Relaxed structures from a DFT study of CH2CHOH adsorbed on Pt(111)

They can include metastable forms and reference structures, such as a clean host or a free molecule. Learned potentials proposed many of the starting structures, and made any amorphous part.

A slab (C2H4OPt76), relaxed in rev-vdW-DF2 with the first 38 atoms held:
83
Lattice="12.1874 0 0 -6.0937 10.5546 0 0 0 22.5" pbc="T T F"
Pt 0 0 6
Pt 4.811 0.555 6
Pt 9.622 1.111 6
Pt 2.245 1.667 6
Pt 7.056 2.222 6
Pt -0.321 2.777 6
Pt 4.49 3.333 6
Pt 9.301 3.889 6
Pt 1.924 4.444 6
Pt 6.735 5 6
Pt -0.641 5.555 6
Pt 4.169 6.111 6
Pt -3.207 6.666 6
Pt 1.604 7.222 6
Pt 6.414 7.777 6
Pt -0.962 8.333 6
Pt 3.849 8.888 6
Pt -3.528 9.444 6
Pt 1.283 9.999 6
Pt 3.207 0.37 8.283
Pt 8.018 0.926 8.283
Pt 0.641 1.481 8.283
Pt 5.452 2.037 8.283
Pt 10.263 2.592 8.283
Pt 2.886 3.148 8.283
Pt 7.697 3.703 8.283
Pt 0.321 4.259 8.283
Pt 5.132 4.814 8.283
Pt -2.245 5.37 8.283
Pt 2.566 5.925 8.283
Pt 7.377 6.481 8.283
Pt 0 7.036 8.283
Pt 4.811 7.592 8.283
Pt -2.566 8.147 8.283
Pt 2.245 8.703 8.283
Pt -5.132 9.258 8.283
Pt -0.321 9.814 8.283
Pt 4.49 10.369 8.283
Pt 6.419 0.734 10.538
Pt 3.84 1.844 10.538
Pt 8.664 2.402 10.527
Pt 1.286 2.963 10.543
Pt 6.093 3.512 10.537
Pt -1.275 4.07 10.537
Pt 3.53 4.632 10.535
Pt 8.344 5.182 10.539
Pt 0.979 5.749 10.542
Pt 5.777 6.292 10.534
Pt -1.594 6.85 10.539
Pt -4.163 7.963 10.533
Pt 0.651 8.518 10.544
Pt -1.928 9.629 10.537
Pt 1.572 0.178 10.588
Pt 11.238 1.283 10.566
Pt 3.23 7.436 10.582
Pt 5.453 9.077 10.566
Pt 2.902 10.172 10.564
Pt 4.814 0.566 12.832
Pt 9.605 1.152 12.806
Pt 2.252 1.675 12.838
Pt 7.057 2.233 12.829
Pt -0.311 2.795 12.832
Pt 4.499 3.336 12.831
Pt 9.314 3.904 12.831
Pt 1.935 4.454 12.836
Pt 6.745 4.997 12.829
Pt -0.626 5.568 12.831
Pt 4.178 6.107 12.828
Pt -3.185 6.67 12.829
Pt 1.621 7.237 12.845
Pt 6.448 7.753 12.804
Pt -0.942 8.342 12.833
Pt -3.507 9.447 12.835
Pt 1.288 10.012 12.837
Pt 3.882 8.907 13.006
Pt 6.093 10.547 12.997
C 4.409 9.266 15.042
C 5.552 10.218 15
H 11.383 0.661 15.377
H 3.45 9.686 15.389
H 6.446 9.807 15.488
H 3.988 7.467 15.63
O 4.752 8.077 15.659

A slab (C2H4OPt76), relaxed in rev-vdW-DF2 with the first 38 atoms held:
83
Lattice="12.1874 0 0 -6.0937 10.5546 0 0 0 22.5" pbc="T T F"
Pt 0 0 6
Pt 4.811 0.555 6
Pt 9.622 1.111 6
Pt 2.245 1.667 6
Pt 7.056 2.222 6
Pt -0.321 2.777 6
Pt 4.49 3.333 6
Pt 9.301 3.889 6
Pt 1.924 4.444 6
Pt 6.735 5 6
Pt -0.641 5.555 6
Pt 4.169 6.111 6
Pt -3.207 6.666 6
Pt 1.604 7.222 6
Pt 6.414 7.777 6
Pt -0.962 8.333 6
Pt 3.849 8.888 6
Pt -3.528 9.444 6
Pt 1.283 9.999 6
Pt 3.207 0.37 8.283
Pt 8.018 0.926 8.283
Pt 0.641 1.481 8.283
Pt 5.452 2.037 8.283
Pt 10.263 2.592 8.283
Pt 2.886 3.148 8.283
Pt 7.697 3.703 8.283
Pt 0.321 4.259 8.283
Pt 5.132 4.814 8.283
Pt -2.245 5.37 8.283
Pt 2.566 5.925 8.283
Pt 7.377 6.481 8.283
Pt 0 7.036 8.283
Pt 4.811 7.592 8.283
Pt -2.566 8.147 8.283
Pt 2.245 8.703 8.283
Pt -5.132 9.258 8.283
Pt -0.321 9.814 8.283
Pt 4.49 10.369 8.283
Pt 11.225 1.29 10.538
Pt 8.647 2.401 10.539
Pt 1.284 2.957 10.528
Pt 6.095 3.518 10.543
Pt -1.288 4.069 10.537
Pt 3.53 4.625 10.534
Pt 8.337 5.192 10.538
Pt 0.961 5.738 10.539
Pt 5.784 6.303 10.541
Pt -1.605 6.849 10.534
Pt 3.211 7.406 10.539
Pt 0.644 8.519 10.533
Pt 5.456 9.073 10.542
Pt 2.878 10.185 10.537
Pt 1.616 0.172 10.571
Pt 6.385 0.735 10.583
Pt 3.86 1.837 10.565
Pt -4.15 7.994 10.582
Pt -1.924 9.634 10.566
Pt -0.007 0.014 12.834
Pt 9.611 1.122 12.831
Pt 2.217 1.712 12.809
Pt 7.046 2.227 12.844
Pt -0.333 2.79 12.829
Pt 4.493 3.356 12.828
Pt 9.297 3.891 12.831
Pt 1.929 4.46 12.829
Pt 6.736 5.008 12.837
Pt -0.641 5.553 12.83
Pt 4.173 6.125 12.83
Pt -3.207 6.663 12.831
Pt 1.614 7.227 12.829
Pt 6.42 7.79 12.836
Pt -0.935 8.31 12.805
Pt 3.857 8.899 12.832
Pt 1.29 10.003 12.837
Pt 4.79 0.548 13
Pt -3.507 9.455 13.001
C 4.241 0.234 15.037
C -2.977 9.815 15
H -2.697 8.826 15.385
H -0.89 10.396 15.408
H -3.88 10.214 15.482
O 3.864 1.429 15.623
H 4.612 2.059 15.581

A slab (C2H4OPt76), relaxed in rev-vdW-DF2 with the first 38 atoms held:
83
Lattice="12.1874 0 0 -6.0937 10.5546 0 0 0 22.5" pbc="T T F"
Pt 0 0 6
Pt 4.811 0.555 6
Pt 9.622 1.111 6
Pt 2.245 1.667 6
Pt 7.056 2.222 6
Pt -0.321 2.777 6
Pt 4.49 3.333 6
Pt 9.301 3.889 6
Pt 1.924 4.444 6
Pt 6.735 5 6
Pt -0.641 5.555 6
Pt 4.169 6.111 6
Pt -3.207 6.666 6
Pt 1.604 7.222 6
Pt 6.414 7.777 6
Pt -0.962 8.333 6
Pt 3.849 8.888 6
Pt -3.528 9.444 6
Pt 1.283 9.999 6
Pt 3.207 0.37 8.283
Pt 8.018 0.926 8.283
Pt 0.641 1.481 8.283
Pt 5.452 2.037 8.283
Pt 10.263 2.592 8.283
Pt 2.886 3.148 8.283
Pt 7.697 3.703 8.283
Pt 0.321 4.259 8.283
Pt 5.132 4.814 8.283
Pt -2.245 5.37 8.283
Pt 2.566 5.925 8.283
Pt 7.377 6.481 8.283
Pt 0 7.036 8.283
Pt 4.811 7.592 8.283
Pt -2.566 8.147 8.283
Pt 2.245 8.703 8.283
Pt -5.132 9.258 8.283
Pt -0.321 9.814 8.283
Pt 4.49 10.369 8.283
Pt 1.617 0.18 10.537
Pt 6.42 0.737 10.542
Pt 11.233 1.309 10.538
Pt 3.857 1.838 10.539
Pt 8.672 2.413 10.539
Pt 1.289 2.963 10.541
Pt 6.097 3.514 10.539
Pt 3.526 4.629 10.537
Pt 8.344 5.181 10.535
Pt 5.775 6.294 10.539
Pt 3.21 7.408 10.528
Pt -4.163 7.962 10.534
Pt 5.458 9.078 10.536
Pt 2.889 10.186 10.539
Pt -1.266 4.104 10.58
Pt 0.948 5.742 10.57
Pt -1.592 6.849 10.567
Pt 0.631 8.516 10.566
Pt -1.899 9.597 10.584
Pt 0.01 0.016 12.831
Pt 4.824 0.564 12.837
Pt 9.639 1.127 12.831
Pt 2.258 1.676 12.83
Pt 7.068 2.226 12.833
Pt -0.307 2.797 12.837
Pt 4.506 3.339 12.83
Pt 9.309 3.894 12.837
Pt 1.942 4.449 12.83
Pt 6.738 5.005 12.83
Pt 4.186 6.117 12.832
Pt -3.229 6.668 12.806
Pt 1.66 7.243 12.811
Pt 6.421 7.793 12.828
Pt 3.873 8.905 12.832
Pt -3.522 9.457 12.83
Pt 1.302 10.013 12.834
Pt -0.642 5.582 13.019
Pt -0.948 8.318 12.997
C -0.884 7.683 14.992
C -0.634 6.21 15.066
H 1.278 6.34 15.338
H -1.877 7.95 15.383
H -1.461 5.609 15.468
H -0.089 8.27 15.473
O 0.532 5.785 15.661

A slab (C2H4OPt76), relaxed in rev-vdW-DF2 with the first 38 atoms held:
83
Lattice="12.1874 0 0 -6.0937 10.5546 0 0 0 22.5" pbc="T T F"
Pt 0 0 6
Pt 4.811 0.555 6
Pt 9.622 1.111 6
Pt 2.245 1.667 6
Pt 7.056 2.222 6
Pt -0.321 2.777 6
Pt 4.49 3.333 6
Pt 9.301 3.889 6
Pt 1.924 4.444 6
Pt 6.735 5 6
Pt -0.641 5.555 6
Pt 4.169 6.111 6
Pt -3.207 6.666 6
Pt 1.604 7.222 6
Pt 6.414 7.777 6
Pt -0.962 8.333 6
Pt 3.849 8.888 6
Pt -3.528 9.444 6
Pt 1.283 9.999 6
Pt 3.207 0.37 8.283
Pt 8.018 0.926 8.283
Pt 0.641 1.481 8.283
Pt 5.452 2.037 8.283
Pt 10.263 2.592 8.283
Pt 2.886 3.148 8.283
Pt 7.697 3.703 8.283
Pt 0.321 4.259 8.283
Pt 5.132 4.814 8.283
Pt -2.245 5.37 8.283
Pt 2.566 5.925 8.283
Pt 7.377 6.481 8.283
Pt 0 7.036 8.283
Pt 4.811 7.592 8.283
Pt -2.566 8.147 8.283
Pt 2.245 8.703 8.283
Pt -5.132 9.258 8.283
Pt -0.321 9.814 8.283
Pt 4.49 10.369 8.283
Pt 1.609 0.179 10.53
Pt 6.414 0.737 10.538
Pt 11.227 1.294 10.539
Pt 8.657 2.41 10.531
Pt 1.287 2.96 10.537
Pt -1.279 4.074 10.538
Pt 8.339 5.18 10.533
Pt 0.971 5.738 10.534
Pt 5.771 6.295 10.539
Pt -1.6 6.852 10.538
Pt 3.207 7.399 10.536
Pt -4.168 7.959 10.542
Pt 0.642 8.516 10.542
Pt 5.45 9.069 10.54
Pt -1.924 9.632 10.538
Pt 2.885 10.183 10.541
Pt 3.866 1.872 10.592
Pt 6.07 3.515 10.588
Pt 3.547 4.605 10.596
Pt 12.183 0.001 12.831
Pt 4.825 0.53 12.84
Pt 9.634 1.114 12.832
Pt 2.22 1.649 12.8
Pt 7.095 2.206 12.811
Pt -0.324 2.786 12.833
Pt 9.314 3.894 12.834
Pt 1.898 4.466 12.822
Pt 6.773 5.034 12.81
Pt -0.641 5.568 12.834
Pt 4.17 6.149 12.83
Pt -3.189 6.676 12.833
Pt 1.608 7.232 12.838
Pt 6.423 7.79 12.836
Pt -0.955 8.332 12.839
Pt 3.852 8.902 12.836
Pt -3.521 9.447 12.838
Pt 1.29 9.998 12.841
Pt 4.508 3.354 13.088
C 5.153 3.421 15.147
H 3.818 1.263 15.347
C 3.769 3.186 15.293
H 5.516 4.432 15.348
H 5.853 2.616 15.386
H 3.068 4.008 15.457
O 3.216 2 15.603

A slab (C2H4OPt76), relaxed in rev-vdW-DF2 with the first 38 atoms held:
83
Lattice="12.1874 0 0 -6.0937 10.5546 0 0 0 22.5" pbc="T T F"
Pt 0 0 6
Pt 4.811 0.555 6
Pt 9.622 1.111 6
Pt 2.245 1.667 6
Pt 7.056 2.222 6
Pt -0.321 2.777 6
Pt 4.49 3.333 6
Pt 9.301 3.889 6
Pt 1.924 4.444 6
Pt 6.735 5 6
Pt -0.641 5.555 6
Pt 4.169 6.111 6
Pt -3.207 6.666 6
Pt 1.604 7.222 6
Pt 6.414 7.777 6
Pt -0.962 8.333 6
Pt 3.849 8.888 6
Pt -3.528 9.444 6
Pt 1.283 9.999 6
Pt 3.207 0.37 8.283
Pt 8.018 0.926 8.283
Pt 0.641 1.481 8.283
Pt 5.452 2.037 8.283
Pt 10.263 2.592 8.283
Pt 2.886 3.148 8.283
Pt 7.697 3.703 8.283
Pt 0.321 4.259 8.283
Pt 5.132 4.814 8.283
Pt -2.245 5.37 8.283
Pt 2.566 5.925 8.283
Pt 7.377 6.481 8.283
Pt 0 7.036 8.283
Pt 4.811 7.592 8.283
Pt -2.566 8.147 8.283
Pt 2.245 8.703 8.283
Pt -5.132 9.258 8.283
Pt -0.321 9.814 8.283
Pt 4.49 10.369 8.283
Pt 1.612 0.179 10.535
Pt 6.415 0.738 10.536
Pt 11.231 1.291 10.537
Pt 3.849 1.845 10.533
Pt 8.664 2.399 10.543
Pt 1.286 2.958 10.541
Pt 6.097 3.512 10.54
Pt -1.28 4.073 10.535
Pt 3.531 4.626 10.54
Pt 8.35 5.18 10.535
Pt 0.966 5.736 10.536
Pt 5.78 6.291 10.539
Pt 3.209 7.408 10.532
Pt -4.163 7.958 10.539
Pt 5.458 9.068 10.541
Pt 2.89 10.174 10.534
Pt -1.587 6.872 10.592
Pt 0.612 8.512 10.602
Pt -1.907 9.609 10.585
Pt 0.006 0.005 12.835
Pt 4.817 0.585 12.821
Pt 9.645 1.113 12.836
Pt 2.256 1.669 12.836
Pt 7.069 2.228 12.838
Pt -0.309 2.768 12.835
Pt 4.501 3.34 12.835
Pt 9.311 3.883 12.836
Pt 1.939 4.435 12.836
Pt 6.739 4.996 12.831
Pt -0.623 5.521 12.823
Pt 4.192 6.107 12.834
Pt -3.223 6.642 12.815
Pt 1.651 7.196 12.812
Pt 6.421 7.78 12.836
Pt 3.866 8.888 12.843
Pt -3.542 9.459 12.82
Pt 1.327 10.032 12.809
Pt -0.947 8.321 13.094
C -1.481 8.023 15.174
C -0.27 8.739 15.261
H -0.259 9.832 15.326
H -2.411 8.563 15.357
H -1.47 6.967 15.451
H 1.636 8.643 15.455
O 0.849 8.09 15.648
